Relaxed point defects in BiTa7O19 (P-6c2)

Each is one defect in a periodic cell, named by the atoms that it adds and removes. Nearby atoms may have rearranged, and its site needn't be the most stable one. Unless it was free, the lattice is the bulk crystal's, which may come from another functional.

O in place of one Ta atom (Bi6O115Ta41, charge -5), loosely relaxed in r2SCAN:
162
Lattice="9.3392 5.392 0 0 10.784 0 0 0 20.0554" pbc="T T T"
Ta 6.201 3.605 0.048
O 2.527 7.433 1.145
O 4.728 9.235 1.132
O 8.175 10.6 1.142
O 1.959 3.813 1.159
O 5.256 4.87 1.223
O 8.496 7.132 1.18
O 2.06 10.202 1.158
O 5.628 12.923 1.215
O 7.823 14.63 1.195
O 3.169 5.389 2.829
O 6.186 10.826 2.776
O 9.318 16.112 2.817
O 1.494 1.741 3.034
Ta 1.989 3.697 3.005
O 0.8 5.844 3.038
Ta 8.487 7.215 3.02
O 7.009 8.612 3.049
Ta 8.228 10.623 2.995
Ta 2.257 7.16 3.116
O 4.727 7.234 3.083
O 0.781 8.503 3.103
Ta 5.082 9.197 3.114
Ta 1.954 10.575 3.12
O 3.868 11.182 3.09
O 3.809 2.992 3.197
Ta 5.168 5.325 3.156
O 6.993 5.904 3.226
Ta 5.316 12.601 3.158
O 7.825 12.584 3.181
Ta 8.194 14.479 3.159
O 0.012 3.598 3.273
O 6.202 3.605 3.415
O 3.109 8.956 3.364
O 2.053 4.047 5.02
O 2.465 6.992 5.038
O 8.708 6.976 5.039
O 5.157 9.43 5.037
O 1.714 10.532 5.043
O 7.923 10.559 5.022
O 4.807 5.18 5.057
O 5.573 12.357 5.058
O 8.295 14.815 5.062
O 6.225 3.604 6.714
O 3.104 8.989 6.745
O -0.001 3.594 6.754
Ta 1.987 3.78 6.838
Ta 8.492 7.184 6.85
Ta 8.193 10.623 6.841
O 1.568 1.811 6.941
Ta 5.114 5.261 6.911
O 0.77 5.837 6.939
Ta 2.221 7.193 6.896
O 7.002 8.538 6.942
Ta 5.105 9.132 6.899
Ta 2.007 10.674 6.902
Ta 5.362 12.6 6.916
Ta 8.214 14.521 6.919
O 3.882 3.138 6.971
O 7 5.858 6.979
O 4.702 7.199 6.976
O 0.742 8.483 6.984
O 3.884 11.261 6.976
O 7.771 12.581 6.979
O 3.11 5.407 7.371
O 0.009 10.781 7.37
O 6.214 10.783 7.378
O 1.63 3.86 8.912
O 5.194 4.877 8.909
O 2.495 7.451 8.907
O 8.754 7.45 8.917
O 4.747 9.228 8.909
O 2.086 10.294 8.904
O 8.299 10.276 8.917
O 5.632 12.865 8.911
O 7.836 14.639 8.91
Bi 0.002 0.076 10.044
Ta 0.004 3.602 10.039
Ta 6.224 3.608 10.038
Bi 3.055 5.367 10.026
Ta 3.106 8.992 10.021
Bi 6.283 10.757 10.033
O 0.587 2.066 11.181
O 4.581 3.842 11.163
O 1.039 4.884 11.168
O 7.247 4.91 11.158
O 3.691 7.47 11.159
O 1.493 9.252 11.155
O 7.708 9.251 11.166
O 4.127 10.263 11.155
O 6.832 12.858 11.158
O 3.125 5.392 12.702
O 9.322 5.404 12.697
O 6.222 10.814 12.684
O 2.313 3.126 13.132
O 5.507 5.935 13.07
O 1.522 7.203 13.088
Ta 4.007 7.199 13.141
O 5.454 8.562 13.088
Ta 4.217 10.63 13.146
O 2.312 11.232 13.114
O 8.563 11.259 13.125
O 4.61 12.578 13.067
O 8.556 13.935 13.075
Ta 4.193 3.696 13.155
Ta 1.142 5.257 13.228
Ta 7.339 5.256 13.168
O 7.815 7.211 13.162
Ta 1.126 9.141 13.152
Ta 7.352 9.18 13.223
Ta 7.106 12.599 13.161
Ta 0.808 1.796 13.253
O 0 3.622 13.343
O 6.201 3.612 13.326
O 3.111 8.983 13.369
O 4.167 4.022 15.021
O 7.637 5.149 15.032
O 1.429 5.18 15.045
O 3.769 6.941 14.986
O 0.988 9.454 14.999
O 7.256 9.484 15.039
O 4.562 10.581 14.989
O 6.861 12.415 15.023
O 0.66 1.629 15.101
O 3.112 8.993 16.584
O 6.22 3.598 16.698
O 9.296 9.027 16.753
O 2.334 11.196 16.785
Ta 4.249 3.781 16.935
Ta 7.355 5.221 16.943
O 1.573 7.238 16.868
Ta 3.934 7.197 16.898
O 7.691 7.153 16.94
O 5.403 8.517 16.864
Ta 1.138 9.173 16.912
Ta 4.212 10.64 16.892
Ta 7.072 12.598 16.942
O 2.343 3.176 17.014
Ta 1.058 5.284 17.048
O 5.433 5.823 16.962
Ta 7.299 9.054 17.021
O 8.58 11.381 17.002
O 4.607 12.606 16.969
O 8.549 13.997 16.96
Ta 0.923 1.853 17.075
O 6.203 10.819 17.245
O 3.114 5.405 17.28
O 0.001 0.038 17.398
O 3.706 7.512 18.848
O 4.066 10.238 18.836
O 0.248 2.234 18.917
O 4.609 3.841 18.923
O 7.216 4.886 18.924
O 1.132 5.238 18.903
O 1.532 9.176 18.857
O 7.343 9.194 18.874
O 6.823 12.87 18.917
O 1.567 1.509 19.026
Bi 2.954 5.322 20.041
Bi 9.292 5.51 20.043
Ta 3.112 8.982 20.016
Bi 6.366 10.713 20.036

O in place of one Ta atom (Bi6O115Ta41, charge -7), relaxed in r2SCAN:
162
Lattice="9.3392 5.392 0 0 10.784 0 0 0 20.0554" pbc="T T T"
Bi 3.025 5.347 0
Bi 9.334 5.494 -0.001
O 9.318 8.975 0.015
Bi 6.33 10.728 0.001
Ta 6.222 3.593 0.057
O 2.156 3.756 1.135
O 8.371 7.032 1.13
O 2.534 7.463 1.133
O 4.723 9.237 1.136
O 2.093 10.252 1.133
O 8.131 10.782 1.145
O 5.276 4.859 1.221
O 5.608 12.92 1.223
O 7.798 14.567 1.222
O 3.154 5.407 2.815
O 6.194 10.809 2.821
O 9.333 16.135 2.811
O 1.542 1.76 3.024
Ta 1.985 3.709 2.968
O 0.825 5.856 3.037
Ta 8.435 7.212 2.966
O 6.954 8.533 3.033
Ta 8.261 10.683 2.984
Ta 2.292 7.191 3.113
O 4.678 7.206 3.103
O 0.787 8.513 3.095
O 9.332 8.991 3.091
Ta 5.091 9.171 3.107
Ta 1.967 10.611 3.109
O 3.864 11.237 3.096
O 3.878 3.092 3.233
Ta 5.131 5.252 3.17
O 6.976 5.845 3.227
Ta 5.331 12.601 3.168
O 7.83 12.61 3.237
Ta 8.203 14.513 3.166
O 3.116 8.988 3.356
O 6.222 14.373 3.459
O 2.026 4.024 5.003
O 2.462 7.002 5.037
O 8.69 7.015 5
O 5.152 9.415 5.037
O 1.729 10.547 5.036
O 7.955 10.526 5.007
O 4.8 5.181 5.077
O 5.569 12.342 5.075
O 8.319 14.826 5.077
O 6.226 3.596 6.724
O 3.11 8.986 6.746
Ta 1.984 3.772 6.822
Ta 8.497 7.182 6.82
O 9.338 8.984 6.766
Ta 8.202 10.626 6.828
O 1.562 1.804 6.928
Ta 5.118 5.258 6.923
O 0.775 5.839 6.927
Ta 2.235 7.189 6.896
O 6.998 8.521 6.935
Ta 5.111 9.131 6.895
Ta 2 10.657 6.896
Ta 5.353 12.592 6.918
Ta 8.214 14.519 6.92
O 3.875 3.126 6.965
O 7.005 5.852 6.963
O 4.691 7.195 6.986
O 0.759 8.499 6.992
O 3.881 11.249 6.988
O 7.791 12.578 6.963
O 3.108 5.396 7.366
O 0.008 10.784 7.363
O 6.223 10.778 7.366
O 1.633 3.845 8.905
O 5.205 4.875 8.913
O 2.491 7.444 8.908
O 8.738 7.444 8.907
O 4.758 9.219 8.908
O 2.091 10.293 8.906
O 8.306 10.28 8.906
O 5.633 12.856 8.912
O 7.848 14.631 8.915
Ta 0.002 3.595 10.027
Ta 6.226 3.595 10.039
Bi 3.046 5.354 10.029
Bi 9.337 5.47 10.025
Ta 3.112 8.986 10.015
Bi 6.292 10.745 10.027
O 0.6 2.056 11.15
O 4.583 3.827 11.148
O 1.034 4.885 11.149
O 7.251 4.906 11.146
O 3.707 7.456 11.139
O 1.496 9.23 11.143
O 7.701 9.235 11.148
O 4.137 10.262 11.141
O 6.847 12.839 11.146
O 3.116 5.384 12.691
O 9.334 5.393 12.687
O 6.229 10.79 12.688
O 2.33 3.141 13.128
O 5.473 5.875 13.062
O 1.544 7.182 13.09
Ta 3.989 7.193 13.132
O 7.781 7.192 13.125
O 5.454 8.533 13.091
Ta 1.12 9.114 13.132
Ta 4.225 10.634 13.136
O 8.573 11.247 13.119
O 2.344 11.256 13.089
O 4.644 12.582 13.064
O 8.566 13.912 13.069
Ta 0.841 1.787 13.23
Ta 4.225 3.722 13.159
Ta 1.144 5.223 13.236
Ta 7.347 5.25 13.159
Ta 7.351 9.15 13.225
Ta 7.104 12.576 13.159
O 0.001 3.597 13.288
O 6.225 3.597 13.308
O 3.113 8.985 13.331
O 0.639 1.626 15.05
O 4.182 4.016 15.019
O 7.62 5.149 15.018
O 3.772 6.951 14.976
O 1.025 9.43 14.977
O 7.313 9.415 15.046
O 4.549 10.572 14.979
O 6.877 12.401 15.016
O 1.383 5.14 15.055
O 3.114 8.992 16.594
O 6.229 14.374 16.698
O 1.539 7.206 16.826
O 5.443 8.486 16.822
O 2.38 11.276 16.816
Ta 4.25 3.774 16.943
Ta 7.372 5.202 16.942
Ta 3.984 7.206 16.887
Ta 1.129 9.1 16.884
Ta 4.207 10.646 16.887
Ta 7.059 12.57 16.946
O 2.358 3.183 17.028
O 5.472 5.843 16.958
O 7.786 7.139 17.02
O 9.331 8.987 16.963
O 8.541 11.275 17.021
O 4.651 12.603 16.961
O 8.552 13.911 16.95
Ta 0.901 1.815 17.082
Ta 1.088 5.256 17.091
Ta 7.331 9.07 17.069
O 3.146 5.416 17.247
O 0.008 10.74 17.237
O 6.188 10.799 17.226
O 3.735 7.531 18.832
O 1.543 9.179 18.831
O 4.067 10.251 18.829
O 0.946 1.643 18.915
O 4.621 3.846 18.921
O 7.257 4.856 18.92
O 1.208 5.403 18.925
O 7.183 9.144 18.907
O 6.816 12.856 18.918
Ta 3.112 8.99 19.997

O in place of one Ta atom (Bi6O115Ta41, charge +2, atomic moments summing to 0.9 μB), loosely relaxed in r2SCAN:
162
Lattice="9.3392 5.392 0 0 10.784 0 0 0 20.0554" pbc="T T T"
Ta 6.133 3.548 0.027
Bi 9.338 15.726 0.056
O 8.566 7.178 0.797
O 2.23 3.965 1.106
O 5.064 4.908 1.121
O 2.713 7.285 1.131
O 4.873 9.361 1.09
O 2.139 10.047 1.131
O 7.949 10.778 1.054
O 5.515 12.676 1.099
O 7.705 14.495 1.158
O 0.001 10.741 2.536
O 0.08 3.607 2.823
O 0.691 5.939 2.931
O 6.194 10.795 2.852
O 1.453 1.717 3.012
Ta 2.095 3.667 3.02
O 3.184 5.418 2.968
O 4.941 7.256 2.992
O 7.129 8.616 3.049
Ta 8.199 10.599 2.971
O 7.12 5.821 3.053
O 0.753 8.575 3.081
Ta 1.985 10.53 3.148
O 3.874 11.119 3.118
O 3.792 2.878 3.185
O 6.12 3.623 3.235
Ta 5.179 5.402 3.178
Ta 2.145 7.136 3.163
Ta 8.596 7.208 3.158
Ta 5.12 9.184 3.179
Ta 5.376 12.554 3.23
O 7.703 12.626 3.209
Ta 8.144 14.531 3.198
O 3.142 8.873 3.266
O 1.956 4.012 4.939
O 8.015 10.53 4.941
O 4.908 5.239 5.03
O 2.409 6.997 5.016
O 8.722 7.07 4.973
O 5.182 9.404 5.04
O 1.675 10.507 5
O 8.245 14.888 5.031
O 5.562 12.357 5.076
O 6.201 3.616 6.711
O 3.093 8.979 6.693
O 9.333 8.993 6.723
Ta 1.978 3.777 6.821
Ta 8.178 10.626 6.806
O 1.529 1.798 6.916
O 3.825 3.092 6.933
Ta 5.14 5.317 6.935
O 0.75 5.84 6.929
Ta 2.181 7.196 6.914
O 7.014 8.572 6.935
Ta 5.087 9.148 6.935
Ta 1.992 10.658 6.91
O 7.77 12.581 6.924
Ta 8.186 14.509 6.932
O 7.016 5.903 6.957
O 4.726 7.221 7.004
Ta 8.498 7.218 6.959
O 0.719 8.495 6.956
O 3.872 11.234 6.98
Ta 5.32 12.616 6.96
O 3.114 5.405 7.288
O 9.332 5.389 7.342
O 6.211 10.795 7.372
O 1.614 3.881 8.861
O 5.202 4.883 8.885
O 2.494 7.445 8.885
O 8.738 7.471 8.896
O 4.735 9.233 8.912
O 2.062 10.252 8.878
O 8.303 10.287 8.886
O 5.635 12.871 8.91
O 7.841 14.653 8.892
Ta 6.212 3.618 10.044
Ta 0.008 3.671 10.022
Bi 3.055 5.374 10.032
Bi 9.335 5.397 10.035
Ta 3.109 8.979 10.015
Bi 6.297 10.759 10.017
O 0.606 2.08 11.146
O 4.598 3.859 11.15
O 4.121 10.27 11.149
O 1.038 4.899 11.168
O 7.265 4.878 11.173
O 3.685 7.465 11.152
O 1.48 9.244 11.158
O 7.732 9.271 11.179
O 6.846 12.854 11.155
O 3.121 5.418 12.71
O 0.016 10.789 12.704
O 6.221 10.791 12.725
O 4.637 12.622 13.045
Ta 0.845 1.835 13.084
O 2.32 3.2 13.108
Ta 4.258 3.773 13.146
O 5.465 5.829 13.09
Ta 4.02 7.219 13.125
O 7.81 7.185 13.125
O 5.508 8.474 13.086
Ta 1.14 9.098 13.129
Ta 4.191 10.718 13.076
O 2.342 11.333 13.078
O 8.591 11.267 13.13
Ta 7.139 12.58 13.11
O 8.583 13.934 13.099
Ta 1.158 5.222 13.248
Ta 7.367 5.243 13.163
O 1.544 7.189 13.16
Ta 7.345 9.143 13.214
O 3.128 9.014 13.328
O 9.337 8.999 13.324
O 6.247 14.38 13.367
O 4.142 3.98 15.037
O 3.825 6.997 15.007
O 1.053 9.51 15.018
O 4.473 10.555 14.973
O 6.865 12.419 15.017
O 0.647 1.668 15.069
O 1.346 5.102 15.114
O 7.661 5.174 15.077
O 7.375 9.407 15.089
O 6.124 3.649 16.807
O 1.349 7.267 16.82
O 3.123 8.904 16.808
Ta 4.244 10.552 16.817
Ta 0.781 1.783 16.882
Ta 4.095 3.632 16.892
Ta 7.399 5.211 16.94
Ta 4.151 7.164 16.853
O 5.463 8.634 16.852
Ta 1.136 9.19 16.861
O 4.642 12.536 16.943
Ta 6.993 12.635 16.859
Ta 1.089 5.407 17.04
O 5.669 6.056 17.03
Ta 7.416 9.228 17.039
O 2.276 11.133 16.965
O 8.486 14.016 16.986
O 2.333 2.975 17.075
O 3.174 5.418 17.103
O 7.952 7.214 17.066
O 8.479 11.237 17.077
O 0.066 3.648 17.168
O 6.186 10.839 17.168
O 0.011 10.78 17.544
O 4.449 3.978 18.936
O 3.821 7.276 18.942
O 1.62 9.101 18.909
O 4.238 10.276 18.934
O 6.62 12.733 18.94
O 7.2 4.698 18.96
O 1.415 5.373 18.951
O 7.129 9.325 18.967
O 0.79 1.827 19.298
Bi 3.171 5.419 20.034
O 9.29 7.982 20.022
Ta 3.199 8.93 20.021
Bi 6.161 10.811 20.052

O in place of one Ta atom (Bi6O115Ta41, charge -2, atomic moments summing to 0.9 μB), loosely relaxed in r2SCAN:
162
Lattice="9.3392 5.392 0 0 10.784 0 0 0 20.0554" pbc="T T T"
Ta 6.256 14.363 0
O 0.291 3.316 0.563
O 1.475 3.677 1.121
O 2.498 7.484 1.1
O 9.052 7.609 1.109
O 4.735 9.222 1.142
O 2.099 10.295 1.086
O 5.3 4.87 1.166
O 8.146 10.671 1.227
O 5.622 12.898 1.209
O 7.829 14.539 1.179
O 3.042 5.374 2.592
O 9.338 5.473 2.598
O 6.93 8.306 2.924
O 6.149 10.788 2.867
O 3.71 11.438 3
O 3.831 3.253 3.12
Ta 5.047 5.156 3.087
O 7.041 5.759 3.121
O 0.839 5.861 3.142
O 4.566 7.121 3.075
Ta 2.301 7.258 3.101
O 0.823 8.64 3.067
Ta 5.188 9.026 3.097
Ta 1.954 10.651 3.123
Ta 8.242 10.841 3.083
Ta 5.231 12.593 3.103
Ta 8.175 14.634 3.115
Ta 8.521 7.193 3.243
O 7.91 12.688 3.248
O 1.44 1.87 3.252
Ta 1.883 3.841 3.283
O 3.168 9.057 3.304
O 9.231 9.066 3.3
O 6.198 14.344 3.401
O 4.767 5.175 5.018
O 2.46 7.001 4.997
O 5.199 9.338 4.988
O 7.878 10.521 5.034
O 1.679 10.56 5.005
O 5.501 12.364 5.01
O 8.318 14.903 5.033
O 2.027 4.102 5.089
O 8.638 7.006 5.061
O -0.001 3.577 6.722
O 6.2 3.607 6.668
O 3.088 8.972 6.67
Ta 5.084 5.273 6.88
Ta 2.219 7.172 6.884
O 0.757 8.535 6.95
Ta 5.064 9.161 6.878
Ta 1.965 10.61 6.897
Ta 8.204 10.636 6.859
O 3.891 11.184 6.931
Ta 5.359 12.579 6.872
O 7.755 12.59 6.92
Ta 8.193 14.531 6.881
O 1.581 1.769 6.975
O 3.849 3.081 6.967
Ta 1.984 3.688 7.013
O 0.736 5.884 6.951
O 6.969 5.873 6.969
O 4.66 7.2 6.951
Ta 8.42 7.213 7.008
O 6.965 8.526 6.985
O 3.092 5.38 7.346
O 6.214 10.784 7.348
O 9.315 5.397 7.354
O 1.622 3.822 8.917
O 5.178 4.861 8.878
O 2.506 7.462 8.871
O 8.71 7.457 8.923
O 4.733 9.217 8.879
O 2.097 10.269 8.88
O 8.304 10.257 8.898
O 5.622 12.851 8.88
O 7.819 14.633 8.874
Ta 3.115 8.985 9.986
Bi 6.264 10.774 10.032
Ta 6.217 14.37 10.001
Bi 3.115 5.385 10.092
Bi 9.326 5.413 10.101
Ta 9.306 9.023 10.128
O 7.263 4.879 11.143
O 3.704 7.44 11.134
O 1.488 9.231 11.136
O 4.141 10.246 11.141
O 6.817 12.833 11.138
O 0.577 2.05 11.152
O 4.595 3.857 11.153
O 1.028 4.891 11.156
O 7.685 9.239 11.164
O 3.125 5.381 12.68
O 6.227 10.787 12.681
O 9.334 16.161 12.663
O 2.32 3.151 13.131
Ta 7.335 5.269 13.149
O 5.481 5.894 13.064
O 1.546 7.163 13.09
Ta 4.004 7.202 13.119
O 7.791 7.198 13.123
O 5.457 8.534 13.097
Ta 1.114 9.076 13.113
Ta 4.218 10.632 13.121
O 8.563 11.204 13.137
O 2.349 11.264 13.09
O 4.636 12.576 13.069
Ta 7.11 12.569 13.148
O 8.586 13.865 13.052
Ta 0.84 1.772 13.229
Ta 4.228 3.706 13.164
O 0.003 3.586 13.306
Ta 1.158 5.203 13.26
O 3.109 8.979 13.331
Ta 7.355 9.168 13.267
O 6.234 14.378 13.324
O 4.178 4.044 15.017
O 7.664 5.142 15.004
O 3.75 6.935 14.982
O 1.029 9.439 14.972
O 4.592 10.526 14.974
O 6.872 12.352 15.01
O 0.618 1.597 15.053
O 1.411 5.136 15.078
O 7.312 9.393 15.089
O 3.109 8.987 16.648
O 6.259 14.358 16.659
Ta 3.973 7.186 16.846
Ta 1.11 9.063 16.834
O 2.454 11.311 16.761
O 0.014 3.551 16.929
Ta 4.295 3.782 16.935
Ta 7.384 5.196 16.91
O 5.449 5.799 16.926
O 1.564 7.181 16.85
O 5.432 8.48 16.9
Ta 4.264 10.625 16.85
Ta 7.062 12.544 16.916
O 8.568 13.882 16.927
Ta 1.01 1.802 17.027
O 2.395 3.193 17.002
O 7.72 7.119 17.044
O 8.568 11.257 17.009
O 4.722 12.588 16.954
Ta 1.078 5.231 17.09
Ta 7.351 9.022 17.098
O 0.036 10.739 17.265
O 6.221 10.76 17.292
O 3.15 5.417 17.355
O 4.084 10.221 18.824
O 1.033 1.641 18.887
O 4.664 3.847 18.895
O 7.283 4.806 18.875
O 3.671 7.466 18.881
O 1.488 9.245 18.854
O 6.853 12.823 18.913
O 1.149 5.32 18.958
O 7.387 9.157 18.957
Bi 3.047 5.562 19.923
Bi 0.165 10.731 19.874
Ta 3.166 9.051 20.027
Bi 6.393 10.74 20.028

O in place of one Ta atom (Bi6O115Ta41, charge -4, atomic moments summing to 0.8 μB), loosely relaxed in r2SCAN:
162
Lattice="9.3392 5.392 0 0 10.784 0 0 0 20.0554" pbc="T T T"
Ta 6.123 3.572 0.038
Bi 9.185 16.023 0.169
O 8.469 7.064 1.11
O 2.533 7.418 1.149
O 4.738 9.218 1.135
O 8.191 10.604 1.137
O 1.97 3.803 1.151
O 5.251 4.848 1.229
O 2.073 10.168 1.165
O 5.617 12.902 1.223
O 7.823 14.569 1.196
O 9.318 16.067 2.727
O 3.179 5.366 2.831
O 6.197 10.811 2.776
O 1.469 1.711 3.013
Ta 1.994 3.676 2.999
O 0.809 5.828 3.037
Ta 8.499 7.192 2.965
O 7.02 8.58 3.01
Ta 8.241 10.609 2.99
Ta 2.27 7.139 3.13
O 4.744 7.214 3.086
O 0.795 8.495 3.129
Ta 5.099 9.177 3.121
Ta 1.961 10.542 3.133
O 3.869 11.152 3.094
O 3.793 2.947 3.21
O 0.015 3.575 3.223
Ta 5.18 5.316 3.167
O 7.018 5.867 3.216
Ta 5.305 12.573 3.178
O 7.846 12.568 3.206
Ta 8.192 14.449 3.215
O 6.197 3.578 3.414
O 3.124 8.931 3.368
O 2.044 4.033 5.007
O 2.478 6.972 5.043
O 8.694 6.974 5.002
O 5.173 9.413 5.035
O 1.696 10.52 5.04
O 7.931 10.529 5.01
O 4.815 5.167 5.057
O 5.58 12.338 5.063
O 8.31 14.828 5.074
O 0.002 3.58 6.748
O 3.104 8.985 6.732
O 6.236 14.378 6.709
Ta 1.988 3.782 6.827
Ta 8.498 7.169 6.818
Ta 8.191 10.604 6.829
O 1.573 1.808 6.926
Ta 5.12 5.25 6.917
O 0.776 5.815 6.93
Ta 2.224 7.186 6.902
O 7.009 8.531 6.938
Ta 5.109 9.115 6.904
Ta 2.019 10.678 6.905
Ta 5.367 12.597 6.926
Ta 8.22 14.501 6.943
O 3.89 3.142 6.967
O 7.003 5.854 6.978
O 4.705 7.19 6.983
O 0.735 8.457 6.988
O 3.885 11.265 6.977
O 7.772 12.566 6.972
O 3.114 5.401 7.374
O 0.015 10.774 7.36
O 6.215 10.772 7.376
O 1.633 3.858 8.908
O 5.201 4.868 8.907
O 2.494 7.45 8.908
O 8.762 7.447 8.909
O 4.741 9.232 8.907
O 2.078 10.288 8.894
O 8.3 10.275 8.909
O 5.644 12.862 8.913
O 7.848 14.636 8.916
Ta 6.224 3.614 10.049
Bi 3.04 5.369 10.017
Bi 9.334 5.463 10.022
Ta 3.102 8.996 10.028
Ta 9.335 8.999 10.012
Bi 6.274 10.762 10.031
O 0.584 2.067 11.179
O 4.581 3.841 11.164
O 1.041 4.882 11.161
O 7.248 4.911 11.164
O 3.686 7.479 11.162
O 1.492 9.266 11.16
O 7.714 9.257 11.161
O 4.123 10.273 11.153
O 6.83 12.865 11.165
O 3.126 5.4 12.703
O 9.321 5.41 12.703
O 6.22 10.822 12.683
O 2.324 3.115 13.118
Ta 4.192 3.695 13.141
O 5.518 5.959 13.064
O 1.5 7.216 13.079
Ta 4.02 7.207 13.133
O 5.449 8.589 13.087
O 2.313 11.242 13.116
O 8.55 11.264 13.125
O 4.628 12.581 13.072
O 8.545 13.951 13.095
Ta 0.817 1.808 13.193
Ta 1.135 5.281 13.212
Ta 7.345 5.266 13.18
O 7.818 7.223 13.155
Ta 1.122 9.15 13.159
Ta 7.363 9.194 13.21
Ta 4.224 10.624 13.152
Ta 7.093 12.612 13.166
O 0.011 3.63 13.346
O 6.196 3.632 13.334
O 3.106 8.986 13.373
O 4.162 4.027 15.02
O 1.444 5.198 15.027
O 3.778 6.95 14.985
O 0.99 9.467 15.011
O 7.248 9.504 15.026
O 4.535 10.602 15.003
O 6.855 12.44 15.033
O 0.641 1.644 15.082
O 7.617 5.182 15.06
O 3.139 9.026 16.603
O 6.2 3.589 16.737
O 9.266 9.098 16.706
O 5.441 8.464 16.847
O 2.261 11.193 16.824
Ta 4.219 3.779 16.913
Ta 3.931 7.207 16.889
O 1.619 7.272 16.867
Ta 1.169 9.236 16.931
Ta 4.19 10.7 16.906
Ta 7.123 12.615 16.941
Ta 0.811 1.883 16.977
O 2.277 3.188 17.013
Ta 7.358 5.209 16.973
Ta 1.087 5.313 17.025
O 5.462 5.841 16.991
O 7.813 7.171 16.98
Ta 7.267 9.063 16.995
O 8.638 11.48 16.996
O 4.49 12.624 16.974
O 8.545 14.083 16.974
O 6.195 10.853 17.203
O 3.127 5.411 17.272
O 9.338 5.473 17.496
O 3.722 7.513 18.848
O 7.368 9.246 18.841
O 4.073 10.251 18.834
O 4.572 3.818 18.927
O 1.139 5.235 18.885
O 1.538 9.167 18.875
O 6.806 12.848 18.911
O 0.388 2.513 18.973
O 7.205 4.861 18.973
O 1.442 1.666 19.071
Ta 3.14 8.969 20.023
Bi 6.381 10.715 20.046
Bi 2.937 5.338 20.053

O in place of one Bi atom (Bi5O115Ta42, charge +1), loosely relaxed in r2SCAN:
162
Lattice="9.3392 5.392 0 0 10.784 0 0 0 20.0554" pbc="T T T"
Bi 2.978 5.508 0.003
O 8.205 15.498 0.003
O 7.751 14.559 0.922
O 1.578 3.926 1.136
O 5.123 4.817 1.089
O 2.532 7.454 1.117
O 4.881 9.21 1.139
O 8.237 10.337 1.139
O 5.375 12.692 1.14
O 8.673 7.597 1.159
O 2.273 10.279 1.181
O 9.316 5.381 2.596
O 3.106 5.384 2.657
O 6.231 10.803 2.784
O 8.006 12.685 2.908
O 1.461 1.826 3.062
O 3.869 3.208 3.134
Ta 5.081 5.142 3.141
O 7.031 5.712 3.063
O 0.857 5.868 3.091
O 4.61 7.121 3.086
Ta 8.51 7.175 3.076
O 6.92 8.308 3.098
O 0.865 8.629 3.102
Ta 5.194 9.046 3.132
Ta 1.93 10.599 3.085
Ta 8.291 10.816 3.088
Ta 1.906 3.784 3.15
Ta 2.359 7.229 3.171
O 3.754 11.36 3.193
Ta 5.211 12.523 3.219
O 6.251 14.277 3.159
Ta 8.23 14.622 3.218
O 3.191 9.016 3.336
O 9.262 9.047 3.341
O 2.068 4.079 5.016
O 4.862 5.107 5.011
O 2.503 6.967 5.034
O 8.693 6.951 4.989
O 5.212 9.441 5.013
O 1.681 10.551 5.009
O 7.939 10.662 4.982
O 5.62 12.405 5.042
O 8.288 14.792 5.034
O 0.013 3.604 6.645
O 3.124 8.977 6.702
O 6.237 14.379 6.718
O 1.553 1.805 6.933
Ta 1.994 3.757 6.902
Ta 5.147 5.279 6.918
Ta 2.236 7.189 6.917
O 4.738 7.197 6.937
Ta 8.511 7.194 6.864
O 7.032 8.549 6.927
Ta 5.121 9.137 6.879
Ta 2.003 10.642 6.865
Ta 8.217 10.63 6.861
O 3.887 11.249 6.926
Ta 5.336 12.598 6.935
O 3.864 3.105 6.957
O 0.784 5.841 6.954
O 7.026 5.862 6.96
O 0.767 8.507 6.954
O 7.822 12.578 6.994
Ta 8.219 14.5 6.981
O 3.139 5.4 7.339
O 0.014 10.775 7.355
O 6.228 10.792 7.358
O 1.626 3.873 8.88
O 5.214 4.875 8.884
O 2.535 7.451 8.895
O 8.793 7.472 8.874
O 4.758 9.25 8.892
O 2.093 10.276 8.892
O 8.312 10.254 8.88
O 5.629 12.851 8.901
O 7.866 14.614 8.913
Ta 0.019 3.605 10.016
Ta 6.223 3.597 10.024
Ta 3.126 8.991 10.037
Bi 6.251 10.747 9.988
Bi 0.096 10.836 10.023
Bi 3.097 5.43 10.059
O 7.246 4.902 11.136
O 0.608 2.068 11.157
O 4.599 3.847 11.153
O 1.053 4.888 11.163
O 3.693 7.462 11.175
O 1.525 9.269 11.174
O 7.72 9.252 11.154
O 4.164 10.256 11.167
O 6.828 12.87 11.167
O 3.124 5.389 12.707
O 9.336 5.411 12.69
O 6.249 10.806 12.71
O 2.337 3.126 13.129
Ta 4.221 3.694 13.115
Ta 7.321 5.25 13.067
O 5.483 5.906 13.052
O 1.592 7.213 13.133
O 7.782 7.193 13.104
O 5.451 8.543 13.095
Ta 7.334 9.114 13.124
Ta 4.245 10.63 13.139
O 2.329 11.226 13.118
O 8.615 11.32 13.113
O 4.618 12.573 13.082
Ta 7.143 12.605 13.125
O 8.581 13.956 13.09
Ta 0.851 1.806 13.184
Ta 1.133 5.265 13.182
Ta 3.968 7.187 13.199
Ta 1.146 9.17 13.19
O 6.223 3.605 13.33
O 9.335 9.011 13.347
O 3.133 8.993 13.408
O 0.626 1.571 15.045
O 4.217 4.044 15.011
O 1.441 5.183 15.046
O 7.598 5.177 15.023
O 7.291 9.473 15.007
O 4.569 10.546 15.025
O 6.847 12.454 15.036
O 3.872 6.931 15.075
O 1.021 9.45 15.059
O 0.065 3.651 16.718
O 3.128 8.899 16.698
Ta 4.098 3.626 16.833
Ta 7.431 5.214 16.837
O 2.371 2.95 16.861
O 6.145 3.676 16.923
Ta 1.084 5.379 16.931
O 7.911 7.225 16.945
O 5.501 8.617 16.94
Ta 7.438 9.22 16.868
Ta 4.239 10.536 16.884
O 8.475 11.227 16.949
O 4.72 12.528 16.906
Ta 6.988 12.621 16.901
Ta 0.793 1.76 16.965
O 1.343 7.238 16.96
Ta 4.166 7.168 16.976
Ta 1.133 9.183 16.973
O 2.309 11.135 16.985
O 8.463 14.014 16.985
O 5.668 6.021 17.171
O 3.141 5.383 17.276
O 6.221 10.791 17.378
O 9.312 5.381 17.455
O 0.682 2.219 18.874
O 4.341 3.67 18.915
O 1.054 5.009 18.907
O 3.741 7.394 18.906
O 1.582 9.136 18.889
O 7.695 9.26 18.93
O 4.211 10.21 18.92
O 6.743 12.767 18.974
O 7.166 4.778 19.138
Ta 3.043 9.052 20.049
Bi 6.257 10.615 20.039
Ta 5.776 3.336 20.053
Ta 0.015 3.506 20.051
